Relaxed crystal structures

Sr2Nb4O7 (I4/mmm), relaxed in r2SCAN:
{"group": "I4/mmm", "cell": {"a": 4.166, "c": 20.622}, "sites": [["Sr", "4e", 0, 0, 0.314], ["Nb", "4c", 0, 0.5, 0], ["Nb", "4e", 0, 0, 0.0988], ["O", "2b", 0, 0, 0.5], ["O", "8g", 0, 0.5, 0.1033], ["O", "4e", 0, 0, 0.1986]]}

Ra2Nb4O7 (I4/mmm), relaxed in r2SCAN:
{"group": "I4/mmm", "cell": {"a": 4.204, "c": 22.027}, "sites": [["Ra", "4e", 0, 0, 0.3148], ["Nb", "4c", 0, 0.5, 0], ["Nb", "4e", 0, 0, 0.0924], ["O", "2b", 0, 0, 0.5], ["O", "8g", 0, 0.5, 0.0958], ["O", "4e", 0, 0, 0.1881]]}

Ba2Nb4O7 (P4/mmm), relaxed in r2SCAN:
{"group": "P4/mmm", "cell": {"a": 4.191, "c": 21.545}, "sites": [["Ba", "2h", 0.5, 0.5, 0.2804], ["Ba", "2g", 0, 0, 0.4102], ["Nb", "1a", 0, 0, 0], ["Nb", "4i", 0, 0.5, 0.0989], ["Nb", "2g", 0, 0, 0.1916], ["Nb", "1d", 0.5, 0.5, 0.5], ["O", "2f", 0, 0.5, 0], ["O", "2h", 0.5, 0.5, 0.0953], ["O", "4i", 0, 0.5, 0.1965], ["O", "2g", 0, 0, 0.292], ["O", "2h", 0.5, 0.5, 0.4085], ["O", "2e", 0, 0.5, 0.5]]}

Ba2Nb4O7 (I4/mmm), relaxed in r2SCAN:
{"group": "I4/mmm", "cell": {"a": 4.202, "c": 23.243}, "sites": [["Ba", "4e", 0, 0, 0.3057], ["Nb", "4c", 0, 0.5, 0], ["Nb", "4e", 0, 0, 0.0852], ["O", "2b", 0, 0, 0.5], ["O", "8g", 0, 0.5, 0.0896], ["O", "4d", 0, 0.5, 0.25]]}
